Relaxed structures: Pm-3m LaAlO3(110) on Cc Cu2GeSe3(010)

2 cells of LaAlO3(110) on 1 of Cu2GeSe3(010), with [1-1-1] along [100]; the film is strained by +4.2% and +3.3% in the plane and −1.6% along its normal. The learned potential PET-MAD placed the film on the substrate, for up to three pairs of terminations. DFT then relaxed up to 6 Å on each side of the interface, with the rest of the substrate held and the rest of the film rigid, and the same atoms of each slab alone.

The interface (14 Al, 16 Cu, 8 Ge, 14 La, 42 O and 24 Se atoms), relaxed in r2SCAN+rVV10:
118
Lattice="6.7544 0 0 2.2289 6.4211 0 0 0 56" pbc="T T F"
Se 4.342 0.842 7.352
Se 2.066 3.983 7.447
Ge 4.053 3.005 8.117
Cu 8.474 6.187 8.244
Cu 3.401 0.118 9.446
Cu 7.79 3.293 9.523
Se 1.08 0.874 9.591
Se 5.524 4.112 9.554
Ge 6.646 0.155 11.492
Se 4.372 0.816 11.531
Cu 4.47 3.204 11.517
Se 2.186 4.075 11.516
Cu 3.364 0 13.529
Se 1.094 0.86 13.521
Ge 7.739 3.352 13.545
Se 5.472 4.036 13.519
Cu 6.667 0.034 15.435
Se 4.432 0.865 15.475
Cu 4.404 3.244 15.503
Se 2.169 4.075 15.463
Ge 3.247 0.141 17.392
Se 0.981 0.826 17.418
Cu 7.855 3.211 17.409
Se 5.585 4.07 17.417
Cu 6.741 0 19.42
Se 4.471 0.86 19.412
Ge 4.362 3.352 19.437
Se 2.095 4.036 19.411
Cu 3.29 0.034 21.327
Se 1.054 0.865 21.367
Cu 7.782 3.244 21.394
Se 5.546 4.075 21.354
Ge 6.624 0.141 23.284
Se 4.358 0.826 23.31
Cu 4.478 3.211 23.3
Se 2.208 4.07 23.309
Cu 3.357 0.007 25.309
Se 1.098 0.868 25.303
Ge 7.741 3.363 25.342
Se 5.479 4.049 25.282
Cu 6.681 0.015 27.219
Se 4.473 0.908 27.218
Cu 4.41 3.285 27.261
Se 2.169 4.062 27.268
Ge 3.329 0.056 29.068
Se 1.049 0.832 29.176
Se 5.522 4.073 29.216
Cu 7.787 3.25 29.254
O 4.132 0.627 30.628
O 2.1 4.003 30.863
La 4.106 3.073 31.792
La 8.655 6.222 31.785
Al 7.721 3.202 32.04
O 2.082 1.563 32.139
Al 5.436 6.388 32.074
O 6.578 4.81 32.152
O 6.382 2.247 32.885
O 4.09 5.424 32.869
O 4.245 0.719 33.332
O 1.932 3.871 33.444
Al 5.459 1.58 34.465
O 4.349 3.204 34.516
Al 3.183 4.777 34.502
O 8.844 6.407 34.504
La 2.081 1.591 34.564
La 6.589 4.786 34.567
O 6.671 2.443 35.712
O 4.401 5.653 35.712
O 4.421 0.834 35.898
O 2.172 4.062 35.944
O 2.09 1.584 37.145
La 4.336 3.189 37.145
Al 7.713 3.189 37.145
O 6.582 4.795 37.145
Al 5.45 6.4 37.145
La 8.827 6.4 37.145
O 4.344 0.781 38.459
O 6.59 2.387 38.459
O 2.081 3.992 38.459
O 4.327 5.597 38.459
La 2.09 1.584 39.772
Al 5.467 1.584 39.772
O 4.336 3.189 39.772
Al 3.204 4.795 39.772
La 6.582 4.795 39.772
O 8.827 6.4 39.772
O 4.344 0.781 41.085
O 6.59 2.387 41.085
O 2.081 3.992 41.085
O 4.327 5.597 41.085
O 2.09 1.584 42.398
La 4.336 3.189 42.398
Al 7.713 3.189 42.398
O 6.582 4.795 42.398
Al 5.45 6.4 42.398
La 8.827 6.4 42.398
O 4.456 0.86 43.592
O 2.193 4.07 43.592
O 6.675 2.446 43.821
O 4.412 5.656 43.821
O 6.633 0.002 45.042
La 2.041 1.553 45.012
Al 5.462 1.578 45.036
O 4.37 3.213 45.042
Al 3.199 4.789 45.036
La 6.533 4.764 45.012
O 4.217 0.686 46.094
O 1.954 3.896 46.094
O 6.473 2.301 46.604
O 4.21 5.511 46.604
Al 3.325 0.053 47.533
Al 7.816 3.263 47.533
O 2.071 1.567 47.576
O 6.562 4.777 47.576
La 4.17 3.062 47.714
La 8.662 6.273 47.714
O 4.523 0.899 48.638
O 2.26 4.109 48.638

The strained slab of Pm-3m LaAlO3(110) alone (14 Al, 14 La and 42 O atoms), relaxed in r2SCAN+rVV10:
70
Lattice="6.7544 0 0 2.2289 6.4211 0 0 0 32" pbc="T T F"
O 4.558 0.925 7.14
O 2.295 4.135 7.14
La 4.225 3.1 8.046
La 8.717 6.31 8.046
Al 3.361 0.078 8.23
O 2.081 1.575 8.173
Al 7.853 3.288 8.23
O 6.573 4.786 8.173
O 6.498 2.32 9.159
O 4.235 5.53 9.158
O 4.235 0.703 9.675
O 1.972 3.913 9.675
O 6.656 0.019 10.713
Al 5.488 1.597 10.73
O 4.393 3.229 10.713
Al 3.225 4.808 10.73
La 2.077 1.572 10.756
La 6.569 4.782 10.756
O 6.702 2.467 11.943
O 4.439 5.678 11.943
O 4.479 0.879 12.171
O 2.216 4.09 12.171
O 2.115 1.601 13.374
La 4.361 3.207 13.374
Al 7.738 3.207 13.374
O 6.607 4.812 13.374
Al 5.476 6.417 13.374
La 8.853 6.417 13.374
O 4.37 0.799 14.687
O 6.615 2.404 14.687
O 2.107 4.009 14.687
O 4.353 5.615 14.687
La 2.115 1.601 16
Al 5.492 1.601 16
O 4.361 3.207 16
Al 3.23 4.812 16
La 6.607 4.812 16
O 8.853 6.417 16
O 4.37 0.799 17.313
O 6.615 2.404 17.313
O 2.107 4.009 17.313
O 4.353 5.615 17.313
O 2.115 1.601 18.627
La 4.361 3.207 18.627
Al 7.738 3.207 18.627
O 6.607 4.812 18.627
Al 5.476 6.417 18.627
La 8.853 6.417 18.627
O 4.481 0.877 19.82
O 2.219 4.088 19.82
O 6.7 2.463 20.049
O 4.437 5.674 20.049
La 2.066 1.57 21.24
La 6.558 4.781 21.24
O 6.659 0.02 21.27
Al 5.487 1.595 21.264
O 4.396 3.23 21.27
Al 3.224 4.806 21.264
O 4.242 0.703 22.322
O 1.98 3.914 22.322
O 6.499 2.318 22.832
O 4.236 5.529 22.832
Al 3.35 0.07 23.761
O 2.096 1.584 23.804
Al 7.842 3.281 23.761
O 6.588 4.795 23.804
La 4.195 3.08 23.942
La 8.687 6.29 23.942
O 4.548 0.916 24.866
O 2.286 4.127 24.866
